Relaxed crystal structures

Rb2CoPdF6 (P4/mmm), relaxed in r2SCAN+U:
{"group": "P4/mmm", "cell": {"a": 5.945, "c": 4.235}, "sites": [["Rb", "2e", 0, 0.5, 0.5], ["Co", "1a", 0, 0, 0], ["Pd", "1c", 0.5, 0.5, 0], ["F", "4j", 0.2404, 0.2404, 0], ["F", "1b", 0, 0, 0.5], ["F", "1d", 0.5, 0.5, 0.5]]}

AgCoF3 (R-3c), relaxed in r2SCAN+U:
{"group": "R-3c", "cell": {"a": 5.689, "c": 13.442}, "sites": [["Ag", "6a", 0, 0, 0.25], ["Co", "6b", 0, 0, 0], ["F", "18e", 0.5814, 0, 0.25]]}

K2CoPdF6 (P-1), relaxed in r2SCAN+U:
{"group": "P-1", "cell": {"a": 5.852, "b": 5.856, "c": 5.874, "alpha": 119.77, "beta": 119.61, "gamma": 90.1}, "sites": [["K", "2i", 0.2516, 0.7484, 0.4985], ["Co", "1a", 0, 0, 0], ["Pd", "1e", 0.5, 0.5, 0], ["F", "2i", 0.2021, 0.2709, 0.9913], ["F", "2i", 0.2449, 0.2498, 0.4824], ["F", "2i", 0.2773, 0.7954, 0.0072]]}

K2CoPdF6 (P21/c), relaxed in r2SCAN+U:
{"group": "P2_1/n", "cell": {"a": 5.9, "b": 5.854, "c": 8.314, "beta": 89.98}, "sites": [["K", "4e", 0.5012, 0.9911, 0.2493], ["Co", "2a", 0, 0, 0], ["Pd", "2d", 0, 0, 0.5], ["F", "4e", 0.0389, -0.0003, 0.241], ["F", "4e", 0.7394, 0.2211, 0.0191], ["F", "4e", 0.2219, 0.2604, 0.9791]]}
